Relaxed surfaces of La5Sc (Cmcm)

Miller indices refer to the conventional cell with roughly a = 3.5 Å, b = 18.3 Å, c = 11.2 Å. A slab's termination, or an adsorbate's site, needn't be the most stable one. Unless it was free, the lattice is the bulk crystal's, which may come from another functional.

A (010) slab (20 La and 4 Sc atoms), relaxed in LDA:
24
Lattice="3.529 0 0 0 11.2758 0 0 0 32.8305" pbc="T T F"
La 0 8.457 7.948
La 1.764 5.692 8.873
La 1.764 11.222 8.873
La 0 2.819 9.818
Sc 1.764 8.457 10.852
La 0 5.66 11.805
La 0 11.254 11.805
Sc 1.764 2.819 12.743
La 0 8.457 13.89
La 1.764 0.033 14.84
La 1.764 5.605 14.84
La 0 2.819 15.766
La 1.764 8.457 17.065
La 0 5.67 17.991
La 0 11.243 17.991
La 1.764 2.819 18.94
Sc 0 8.457 20.087
La 1.764 0.022 21.025
La 1.764 5.616 21.025
Sc 0 2.819 21.978
La 1.764 8.457 23.013
La 0 0.054 23.957
La 0 5.584 23.957
La 1.764 2.819 24.883

A (001) slab (10 La and 2 Sc atoms), relaxed in LDA with the first 6 atoms held:
12
Lattice="3.529 0 0 1.7645 9.1776 0 0 0 24.1504" pbc="T T F"
La 3.529 2.029 10.693
La 1.764 5.171 10.693
Sc 3.529 8.19 10.693
La 0 0 13.511
La 3.529 6.162 13.458
La 1.764 3.016 13.565
La 1.765 3.111 7.84
La 3.53 6.208 8.002
La 1.765 9.167 8.078
Sc 1.763 1.008 16.008
La 3.525 4.046 16.246
La 1.766 7.181 16.231

A (021) slab (40 La and 8 Sc atoms), relaxed in LDA with the first 22 atoms held:
48
Lattice="3.529 0 0 0 29.0772 0 0 0 29.8758" pbc="T T F"
Sc 0 2.984 12.392
Sc 1.764 17.522 12.392
La 1.764 14.097 12.565
La 0 28.636 12.565
La 1.764 10.509 12.707
La 0 25.047 12.707
La 0 7.739 13.684
La 1.764 22.277 13.684
La 1.764 4.888 14.732
La 0 19.427 14.732
La 1.764 1.421 14.938
La 0 15.959 14.938
La 0 12.492 15.144
La 1.764 27.031 15.144
La 1.764 9.642 16.192
La 0 24.18 16.192
La 0 6.871 17.169
La 1.764 21.41 17.169
La 0 3.283 17.311
La 1.764 17.822 17.311
Sc 1.764 14.397 17.484
Sc 0 28.935 17.484
La 0 21.282 8.075
La 0 24.629 8.223
La 1.764 6.87 8.26
La 0 3.976 9.059
La 1.764 18.481 9.096
La 1.764 1.129 10.048
La 0 15.664 10.07
La 1.764 26.546 10.164
La 0 11.984 10.252
Sc 1.764 23.043 10.482
Sc 0 8.499 10.557
La 1.764 5.755 11.422
La 0 20.285 11.416
La 0 11.625 18.454
La 1.764 26.173 18.459
Sc 1.764 8.881 19.319
Sc 0 23.414 19.394
La 1.764 5.396 19.624
La 0 19.911 19.712
La 1.764 1.716 19.806
La 0 16.252 19.828
La 1.764 13.405 20.817
La 0 27.977 20.78
La 0 10.51 21.616
La 1.764 21.828 21.653
La 1.764 25.176 21.8

A (132) slab (40 La and 8 Sc atoms), relaxed in LDA:
48
Lattice="10.5948 0 0 3.5264 12.8266 0 0 0 24.6068" pbc="T T F"
La 5.418 1.953 7.781
La 1.736 1.958 7.856
Sc 8.778 2.007 8.22
La 3.541 4.902 8.279
La 7.074 4.879 8.281
La 5.285 11.309 8.252
La 12.325 11.389 8.439
La 10.58 4.983 8.484
La 8.864 11.518 8.485
La 5.242 7.985 8.65
La 8.883 7.943 8.739
Sc 12.303 7.835 9.055
La 3.482 0.531 10.548
La 10.641 0.541 10.521
Sc 7.114 0.539 10.562
La 5.342 3.369 10.911
La 1.72 3.546 10.947
La 3.515 9.882 10.944
La 8.824 3.546 10.986
La 7.072 9.931 11.001
La 10.59 9.924 11
La 3.532 6.459 11.336
La 7.067 6.45 11.387
Sc 10.578 6.479 11.483
Sc 8.849 11.888 13.124
La 12.36 11.918 13.22
La 5.3 11.909 13.27
La 7.076 1.995 13.621
La 8.836 8.444 13.607
La 12.354 8.437 13.606
La 3.585 1.995 13.66
La 10.558 2.172 13.696
La 5.317 8.486 13.663
Sc 8.786 5.002 14.045
La 1.823 5.01 14.059
La 5.259 5 14.086
Sc 7.124 10.533 15.552
La 10.543 10.425 15.868
La 3.589 10.383 15.957
La 5.32 0.558 16.123
La 10.562 6.85 16.122
La 7.101 6.979 16.168
La 1.764 0.639 16.328
La 8.826 0.662 16.326
Sc 7.122 3.534 16.386
La 3.547 7.059 16.355
La 3.569 3.583 16.751
La 10.482 3.588 16.825

A (031) slab (40 La and 8 Sc atoms), relaxed in LDA:
48
Lattice="3.529 0 0 0 38.4863 0 0 0 24.7303" pbc="T T F"
La 0 33.127 7.942
La 0 20.227 8.013
Sc 0 7.179 8.086
La 0 10.665 8.279
La 1.764 4.284 8.413
La 1.764 17.231 8.426
La 1.764 30.094 8.361
La 0 36.669 8.445
La 0 23.421 8.62
La 0 14.311 8.78
La 0 27.061 8.756
Sc 0 1.431 9.214
La 1.764 8.742 10.417
La 1.764 34.529 10.603
Sc 1.764 21.571 10.73
La 0 5.813 10.961
La 1.764 12.264 10.953
La 1.764 25.016 11.049
La 0 31.549 10.962
La 0 18.652 11.062
La 1.764 37.892 11.195
Sc 1.764 15.712 11.388
La 1.764 28.547 11.467
La 1.764 2.901 11.608
La 0 10.23 13.123
La 0 23.07 13.263
Sc 0 35.905 13.343
La 0 13.726 13.535
La 0 26.602 13.681
La 1.764 32.966 13.668
La 0 0.867 13.778
La 1.764 7.318 13.769
La 1.764 20.069 13.769
Sc 0 30.046 14
La 0 17.088 14.127
La 0 4.389 14.314
Sc 1.764 11.7 15.516
La 1.764 37.307 15.95
La 1.764 24.556 15.974
La 1.764 28.197 16.11
La 0 8.847 16.317
La 1.764 14.948 16.286
La 0 34.387 16.305
La 0 21.524 16.369
La 1.764 2.466 16.452
Sc 1.764 5.952 16.644
La 1.764 31.391 16.718
La 1.764 18.491 16.788

A (041) slab (30 La and 6 Sc atoms), relaxed in LDA with the first 12 atoms held:
36
Lattice="3.529 0 0 1.7645 24.3475 0 0 0 27.7712" pbc="T T F"
La 1.764 11.054 12.07
Sc 1.764 20.346 12.611
La 3.529 17.363 12.759
Sc 1.764 14.38 12.906
La 1.764 23.672 13.447
La 3.529 8.765 14.067
La 1.764 5.732 14.236
La 3.529 2.798 14.361
La 3.529 12.141 14.884
La 3.529 21.484 15.407
La 1.764 18.549 15.532
La 3.529 15.517 15.701
La 1.764 21.564 8.068
La 1.765 3.431 8.551
Sc 3.529 6.346 8.622
Sc 3.529 0.42 9.01
La 3.529 9.8 9.243
La 3.529 19.255 9.808
La 1.764 16.224 10.038
La 3.529 13.286 10.16
La 3.528 22.591 10.773
La 1.764 7.604 11.14
La 3.528 4.598 11.271
La 1.765 1.665 11.519
La 1.763 0.646 16.34
Sc 1.764 9.895 16.893
La 3.529 7.006 16.993
Sc 1.765 4.032 17.108
La 1.766 13.175 17.67
La 1.764 22.669 18.257
La 3.528 19.584 18.356
La 1.763 16.611 18.46
La 3.53 1.887 18.919
La 3.529 11.071 19.566
La 1.764 8.059 19.751
La 3.529 5.099 19.897

A (061) slab (40 La and 8 Sc atoms), relaxed in LDA with the first 24 atoms held:
48
Lattice="3.529 0 0 1.7645 35.0502 0 0 0 29.0743" pbc="T T F"
La 1.764 0.214 11.965
La 3.529 11.919 12.045
Sc 1.764 23.592 12.006
La 3.529 3.244 12.165
La 3.529 26.571 12.221
La 1.764 14.847 12.277
La 1.764 6.173 12.397
Sc 1.764 29.55 12.436
La 3.529 17.878 12.477
La 1.764 9.509 13.725
La 3.529 21.13 13.697
La 1.764 32.75 13.669
La 3.529 24.382 14.917
La 3.529 1.037 14.997
Sc 1.764 12.709 14.958
La 1.764 27.412 15.117
La 1.764 3.965 15.229
La 3.529 15.689 15.173
La 3.529 30.341 15.349
La 3.529 6.995 15.429
Sc 1.764 18.668 15.389
La 3.529 10.247 16.65
La 1.764 21.868 16.622
La 3.529 33.677 16.677
La 1.765 31.285 8.044
La 3.529 22.837 9.231
La 1.764 2.384 9.312
Sc 1.764 34.353 9.338
La 1.764 25.757 9.4
La 3.529 28.782 9.524
Sc 3.529 5.257 9.72
La 3.529 8.579 10.766
La 1.764 20.396 10.847
La 3.529 31.976 10.85
La 3.529 13.504 17.831
La 1.764 25.14 17.83
Sc 1.764 1.917 17.86
La 1.764 16.514 18.05
La 3.529 28.073 18.043
La 3.529 4.884 18.12
La 3.529 19.489 18.189
La 1.764 31.156 18.313
Sc 1.764 7.79 18.356
La 1.765 34.619 19.393
La 1.764 10.966 19.523
La 3.529 2.609 20.76
La 1.764 5.582 20.96
La 3.529 8.537 21.143
